Relaxed point defects in Mg2HgTe3 (Cc)

Each is one defect in a periodic cell, named by the atoms that it adds and removes. Nearby atoms may have rearranged, and its site needn't be the most stable one. Unless it was free, the lattice is the bulk crystal's, which may come from another functional.

One interstitial I atom (Hg8IMg16Te24, charge -1), loosely relaxed in r2SCAN+rVV10:
49
Lattice="6.6228 -6.8543 -7.4737 6.6228 6.8543 -7.4737 9.2107 -6.8543 7.4803" pbc="T T T"
Mg 12.321 -0.756 -11.497
Mg 15.852 -3.386 -11.197
Te 10.897 -3.032 -10.535
Te 10.647 1.179 -10.308
Te 14.589 -1.314 -9.839
Te 9.352 -5.69 -8.229
Mg 10.623 -3.322 -7.74
Mg 14.506 -5.737 -7.501
Mg 18.362 -3.352 -7.494
Mg 10.439 1.117 -7.533
Hg 14.43 -1.295 -6.977
Te 17.107 -5.654 -6.587
Te 9.223 -1.207 -6.553
Te 13.062 1.17 -6.626
Te 9.188 3.421 -6.519
Te 13.045 -3.638 -6.374
I 7.711 -5.689 -5.11
Mg 5.719 -3.755 -4.024
Mg 9.243 -1.104 -3.766
Hg 13.038 1.219 -3.802
Hg 17.153 -5.647 -3.741
Mg 17.396 -10.305 -3.617
Mg 13.243 -7.961 -3.632
Mg 13.26 -3.369 -3.624
Hg 5.142 1.153 -3.567
Te 4.289 -1.491 -3.075
Te 15.913 -8.038 -2.865
Te 11.811 -10.158 -2.788
Te 15.916 -3.266 -2.821
Te 11.832 -1.149 -2.846
Te 7.968 1.171 -2.79
Te 12.057 -5.668 -2.615
Hg 9.259 -5.685 -2.474
Te 7.99 -3.174 -2.381
Mg 15.802 -12.539 -0.277
Mg 15.796 -3.372 -0.052
Hg 3.966 -1.234 -0.148
Hg 15.699 -7.951 -0.028
Hg 11.702 -1.21 0.002
Mg 11.93 -5.72 0.142
Mg 7.852 -3.345 0.355
Te 14.369 -10.315 0.704
Te 14.422 -1.102 0.699
Te 14.55 -5.612 0.976
Te 10.57 -7.959 1.092
Te 10.519 -3.51 1.07
Te 6.528 -1.046 1.09
Mg 10.793 -7.85 3.893
Te 9.104 -5.651 4.405

One interstitial I atom (Hg8IMg16Te24, charge +1), loosely relaxed in r2SCAN+rVV10:
49
Lattice="6.6228 -6.8543 -7.4737 6.6228 6.8543 -7.4737 9.2107 -6.8543 7.4803" pbc="T T T"
Mg 11.75 -1.336 -11.369
Te 14.515 -1.337 -10.89
Te 10.456 -3.567 -10.33
Te 10.642 0.976 -10.321
Te 13.767 -2.492 -8.472
Mg 14.514 -5.409 -7.662
Mg 10.506 -3.52 -7.568
Mg 10.629 0.94 -7.567
Mg 18.482 -3.427 -7.433
Mg 6.714 3.433 -7.405
Hg 14.88 -0.556 -6.856
Te 9.367 3.24 -6.655
Te 9.294 -1.27 -6.567
Te 9.186 -5.791 -6.539
Te 17.031 -5.566 -6.481
Te 13.09 1.398 -6.322
I 12.745 -3.957 -5.803
Mg 9.289 3.145 -3.913
Mg 13.193 -7.98 -3.787
Mg 9.195 -1.327 -3.807
Hg 5.228 0.976 -3.754
Hg 9.307 -5.587 -3.721
Mg 5.222 -3.535 -3.726
Hg 17.13 -5.816 -3.625
Hg 13.087 1.22 -3.421
Mg 13.144 -3.517 -3.04
Te 7.952 0.947 -2.915
Te 15.772 -8.113 -2.791
Te 11.761 -1.179 -2.76
Te 11.758 -10.13 -2.718
Te 7.815 -3.467 -2.717
Te 15.847 -3.458 -2.695
Te 3.963 -1.289 -2.707
Te 11.826 -5.893 -2.52
Hg 15.784 -8.088 0.043
Mg 15.738 -12.67 0.101
Mg 7.883 -3.329 0.058
Hg 4.079 -1.214 0.147
Hg 11.604 -1.063 0.064
Mg 11.922 -5.702 0.226
Te 14.366 -1.241 0.838
Te 14.585 -5.697 0.92
Te 6.753 -0.964 0.925
Te 14.457 -10.385 0.99
Te 10.472 -3.49 0.99
Te 10.821 -7.999 1.266
Mg 10.438 -3.518 3.749
Mg 10.528 -8.007 4.012
Te 9.17 -5.74 4.804

One interstitial I atom (Hg8IMg16Te24, atomic moments summing to 0.6 μB), relaxed in r2SCAN+rVV10:
49
Lattice="6.6228 -6.8543 -7.4737 6.6228 6.8543 -7.4737 9.2107 -6.8543 7.4803" pbc="T T T"
Mg 12.25 -0.854 -11.464
Mg 15.867 -3.378 -11.188
Te 10.787 -3.108 -10.475
Te 10.683 1.174 -10.322
Te 14.56 -1.293 -9.889
Te 9.444 -5.678 -7.934
Mg 10.681 -3.22 -7.683
Mg 14.515 -5.729 -7.505
Mg 18.382 -3.37 -7.498
Mg 10.469 1.131 -7.537
Hg 14.411 -1.262 -7.022
Te 17.114 -5.651 -6.584
Te 13.081 1.191 -6.602
Te 9.224 -1.162 -6.542
Te 9.188 3.409 -6.512
Te 13.088 -3.617 -6.375
I 7.868 -5.706 -5.196
Mg 5.657 -3.676 -3.992
Hg 17.186 -5.666 -3.754
Mg 9.256 -1.084 -3.756
Hg 13.08 1.202 -3.788
Mg 17.308 -10.241 -3.682
Mg 13.207 -7.96 -3.639
Mg 13.239 -3.376 -3.626
Hg 5.173 1.166 -3.583
Te 4.168 -1.408 -3.058
Te 15.873 -8.004 -2.856
Te 11.833 -10.185 -2.787
Te 15.885 -3.333 -2.802
Te 11.85 -1.141 -2.834
Te 7.952 1.183 -2.792
Te 12.041 -5.669 -2.604
Hg 9.266 -5.672 -2.503
Te 7.958 -3.174 -2.435
Mg 15.73 -12.546 -0.305
Hg 4.054 -1.377 -0.197
Hg 15.715 -7.945 -0.025
Mg 15.797 -3.382 -0.037
Hg 11.708 -1.187 0.007
Mg 11.936 -5.718 0.153
Mg 7.855 -3.338 0.308
Te 14.39 -10.308 0.741
Te 14.431 -1.11 0.735
Te 10.555 -7.971 1.017
Te 14.55 -5.62 1
Te 10.514 -3.501 1.023
Te 6.55 -1.042 1.079
Mg 10.671 -7.959 3.784
Te 9.18 -5.669 4.413
